Relaxed crystal structures

C2Cl4F2 (C2/m), relaxed in r2SCAN+rVV10:
{"group": "C2/m", "cell": {"a": 5.119, "b": 10.642, "c": 5.61, "beta": 99.2}, "sites": [["C", "4i", 0.0395, 0, 0.1409], ["Cl", "8j", 0.2265, 0.136, 0.2342], ["F", "4i", 0.1827, 0, 0.7607]]}

C2Cl6 (C2/m), relaxed in r2SCAN+rVV10:
{"group": "C2/m", "cell": {"a": 5.857, "b": 10.001, "c": 6.278, "beta": 108.54}, "sites": [["C", "4i", 0.0399, 0, 0.133], ["Cl", "8j", 0.2144, 0.1447, 0.2371], ["Cl", "4i", 0.219, 0, 0.7798]]}

C4Cl6 (C2), relaxed in r2SCAN+rVV10:
{"group": "C2", "cell": {"a": 11.048, "b": 6.039, "c": 7.474, "beta": 110.94}, "sites": [["C", "4c", 0.066, 0, 0.0701], ["C", "4c", 0.1091, 0.1447, 0.216], ["Cl", "4c", 0.1662, 0.7934, 0.0431], ["Cl", "4c", 0.2635, 0.1443, 0.3783], ["Cl", "4c", 0.0083, 0.3421, 0.2494]]}

ClF3 (C2/m), relaxed in r2SCAN+rVV10:
{"group": "C2/m", "cell": {"a": 6.856, "b": 5.418, "c": 6.033, "beta": 93.17}, "sites": [["Cl", "4i", 0.1817, 0, 0.2437], ["F", "4i", 0.4166, 0, 0.2533], ["F", "4i", 0.1926, 0, 0.9549], ["F", "4i", 0.1993, 0, 0.5304]]}

ClF (Cm), relaxed in r2SCAN+rVV10:
{"group": "Cm", "cell": {"a": 8.884, "b": 15.025, "c": 3.634, "beta": 121.33}, "sites": [["F", "2a", 0.3636, 0, 0], ["F", "4b", 0.133, 0.2045, 0.0854], ["F", "4b", 0.6948, 0.1261, -0.0861], ["Cl", "2a", 0.6972, 0, -0.079], ["Cl", "4b", 0.252, 0.1029, 0.0487], ["Cl", "4b", 0.9123, 0.1673, -0.0033]]}

ClF (P1), no spin, relaxed in r2SCAN+rVV10:
{"group": "P1", "cell": {"a": 9.293, "b": 8.968, "c": 3.592, "alpha": 100.06, "beta": 113.58, "gamma": 115.89}, "sites": [["F", "1a", 0.3636, 0.3636, 0], ["F", "1a", -0.0812, 0.353, 0.0462], ["F", "1a", -0.439, -0.1528, -0.0328], ["F", "1a", -0.2324, -0.4544, -0.2931], ["F", "1a", 0.3255, -0.094, 0.1449], ["Cl", "1a", 0.1899, 0.3677, 0.0194], ["Cl", "1a", -0.235, 0.1529, -0.0028], ["Cl", "1a", -0.3528, -0.2722, -0.1289], ["Cl", "1a", -0.0073, -0.3148, -0.1273], ["Cl", "1a", 0.3484, 0.0931, 0.0856]]}

C4Cl4 (P-1), relaxed in r2SCAN+rVV10:
{"group": "P-1", "cell": {"a": 3.701, "b": 5.785, "c": 9.081, "alpha": 68.82, "beta": 84.89, "gamma": 62.55}, "sites": [["C", "2i", -0.0266, 0.0232, 0.0635], ["C", "2i", -0.0832, 0.0715, 0.1968], ["Cl", "2i", -0.1419, 0.3772, 0.2063], ["Cl", "2i", -0.1035, 0.8314, 0.3721]]}

C4Cl4 (Cm), relaxed in r2SCAN+rVV10:
{"group": "Cm", "cell": {"a": 8.181, "b": 15.324, "c": 3.763, "beta": 124.79}, "sites": [["C", "2a", 0.1458, 0, 0], ["C", "4b", 0.0468, 0.0762, 0.0077], ["C", "4b", 0.8873, 0.048, 0.0064], ["Cl", "2a", 0.347, 0, -0.01], ["Cl", "4b", 0.1183, 0.1802, 0.0116], ["Cl", "4b", 0.7079, 0.1094, -0.0273]]}

C4Cl6 (R-3), relaxed in r2SCAN+rVV10:
{"group": "R-3", "cell": {"a": 9.273, "c": 8.593}, "sites": [["C", "6c", 0, 0, 0.0701], ["C", "6c", 0, 0, 0.2377], ["Cl", "18f", 0.1974, 0.1591, 0.3084]]}

C3Cl6 (Cm), relaxed in r2SCAN+rVV10:
{"group": "Cm", "cell": {"a": 6.177, "b": 10.442, "c": 6.296, "beta": 112.01}, "sites": [["C", "2a", 0.8532, 0, 0], ["C", "4b", 0.0807, 0.0736, 0.0402], ["Cl", "2a", 0.7399, 0, 0.2144], ["Cl", "2a", 0.6375, 0, 0.727], ["Cl", "4b", 0.2159, 0.1531, 0.2987], ["Cl", "4b", 0.1128, 0.1534, 0.8114]]}
